Relaxed structures from a DFT study of the etch step (*Ge)(*GeH)2GeH + H(g) → (*GeH)2GeH2 + *Ge• (H• breaking the Ge-Ge back bond) on Ge(110), with one H on each top Ge atom

They can include metastable forms, forms that only their symmetry keeps from distorting, and reference structures, such as a clean host or a free molecule. Many lattices were held, and may come from another functional. Learned potentials proposed many of the starting structures, and made any amorphous part.

A slab (60 Ge and 25 H atoms, net moment 1 μB), relaxed in r2SCAN+rVV10 with the first 24 atoms held:
85
Lattice="11.9997 0 0 0 11.3135 0 0 0 25" pbc="T T F"
H 2 0.518 6
H 6 0.518 6
H 10 0.518 6
H 0 3.724 6
H 4 3.724 6
H 8 3.724 6
H 2 6.175 6
H 6 6.175 6
H 10 6.175 6
H 0 9.381 6
H 4 9.381 6
H 8 9.381 6
Ge 2 1.414 7.253
Ge 6 1.414 7.253
Ge 10 1.414 7.253
Ge 0 2.828 7.253
Ge 4 2.828 7.253
Ge 8 2.828 7.253
Ge 2 7.071 7.253
Ge 6 7.071 7.253
Ge 10 7.071 7.253
Ge 0 8.485 7.253
Ge 4 8.485 7.253
Ge 8 8.485 7.253
Ge 10.003 -0.001 9.239
Ge 3.997 4.242 9.241
Ge 8.001 4.242 9.241
Ge 11.998 4.238 9.242
Ge 1.997 5.657 9.239
Ge 5.999 5.656 9.238
Ge 10 5.657 9.24
Ge 0 9.894 9.242
Ge 3.997 9.896 9.243
Ge 8.005 9.895 9.244
Ge 1.998 11.312 9.239
Ge 6.001 11.299 9.226
Ge 2 1.407 11.238
Ge 6 1.405 11.224
Ge 9.999 1.407 11.239
Ge 0 2.828 11.244
Ge 4.003 2.819 11.233
Ge 7.997 2.82 11.234
Ge 1.996 7.057 11.246
Ge 6.002 7.068 11.239
Ge 10.006 7.057 11.247
Ge 0.001 8.485 11.246
Ge 4 8.48 11.239
Ge 8.003 8.481 11.242
Ge 4.015 4.22 13.237
Ge 7.985 4.221 13.237
Ge 2.008 5.636 13.244
Ge 9.993 5.636 13.243
Ge 6 5.651 13.232
Ge 4.003 9.896 13.248
Ge 11.998 9.904 13.242
Ge 2.008 11.309 13.237
Ge 5.997 11.3 13.202
Ge 9.989 11.309 13.239
Ge 0.001 4.226 13.253
Ge 7.991 9.897 13.25
Ge 2.022 1.411 15.222
Ge 9.98 1.412 15.223
Ge 0.002 2.779 15.223
Ge 1.998 7.077 15.216
Ge 5.999 7.07 15.217
Ge 10.001 7.077 15.215
Ge -0.001 8.466 15.209
Ge 4 8.46 15.22
Ge 7.998 8.46 15.221
Ge 3.929 2.934 15.314
Ge 8.073 2.935 15.314
H 6.002 0.481 16.168
Ge 6.001 2.013 16.214
H 3.525 4.003 16.366
H 8.476 4.005 16.365
H 2.018 0.497 16.474
H 9.983 0.499 16.475
H 0.002 3.684 16.48
H 1.985 6.19 16.484
H 5.997 6.154 16.468
H 10.015 6.19 16.484
H 0 9.363 16.473
H 4.003 9.363 16.479
H 7.996 9.361 16.481
H 6.001 2.407 17.704

A slab (60 Ge and 25 H atoms, net moment 1 μB), relaxed in r2SCAN+rVV10 with the first 24 atoms held:
85
Lattice="11.9997 0 0 0 11.3135 0 0 0 25" pbc="T T F"
H 2 0.518 6
H 6 0.518 6
H 10 0.518 6
H 0 3.724 6
H 4 3.724 6
H 8 3.724 6
H 2 6.175 6
H 6 6.175 6
H 10 6.175 6
H 0 9.381 6
H 4 9.381 6
H 8 9.381 6
Ge 2 1.414 7.253
Ge 6 1.414 7.253
Ge 10 1.414 7.253
Ge 0 2.828 7.253
Ge 4 2.828 7.253
Ge 8 2.828 7.253
Ge 2 7.071 7.253
Ge 6 7.071 7.253
Ge 10 7.071 7.253
Ge 0 8.485 7.253
Ge 4 8.485 7.253
Ge 8 8.485 7.253
Ge 1.999 0 9.238
Ge 10.004 0 9.238
Ge 3.997 4.242 9.24
Ge 8 4.242 9.24
Ge 11.998 4.239 9.241
Ge 1.998 5.657 9.237
Ge 5.999 5.655 9.237
Ge 9.999 5.656 9.237
Ge 0.002 9.896 9.24
Ge 3.997 9.896 9.241
Ge 8.005 9.897 9.242
Ge 6.001 11.302 9.226
Ge 2 1.408 11.238
Ge 6 1.415 11.217
Ge 10.001 1.409 11.238
Ge 0.001 2.828 11.242
Ge 3.999 2.825 11.234
Ge 8.001 2.825 11.234
Ge 1.994 7.058 11.244
Ge 6 7.067 11.238
Ge 10.005 7.058 11.243
Ge 0 8.486 11.244
Ge 3.997 8.48 11.237
Ge 8.003 8.48 11.237
Ge 2.008 0.001 13.24
Ge 9.993 0 13.238
Ge 0.002 4.229 13.249
Ge 4.015 4.225 13.237
Ge 7.989 4.225 13.236
Ge 2.008 5.642 13.243
Ge 9.997 5.64 13.242
Ge 6.002 5.654 13.233
Ge 0.001 9.906 13.241
Ge 4.007 9.9 13.242
Ge 7.996 9.899 13.241
Ge 6.001 11.305 13.191
Ge 2.019 1.419 15.223
Ge 9.98 1.419 15.222
Ge -0.001 2.788 15.222
Ge 2.001 7.083 15.215
Ge 6.002 7.076 15.216
Ge 10.005 7.079 15.215
Ge 0.002 8.471 15.211
Ge 4.005 8.466 15.217
Ge 8.002 8.464 15.216
Ge 3.929 2.936 15.31
Ge 8.07 2.937 15.31
H 6.001 0.461 16.045
Ge 6 1.988 16.183
H 3.551 4.001 16.374
H 8.452 4.001 16.373
H 2.019 0.507 16.475
H 9.981 0.506 16.474
H -0.001 3.695 16.479
H 1.993 6.195 16.483
H 6.001 6.163 16.469
H 10.013 6.191 16.483
H 0.002 9.37 16.473
H 4.007 9.372 16.474
H 8 9.369 16.473
H 6 2.297 17.693
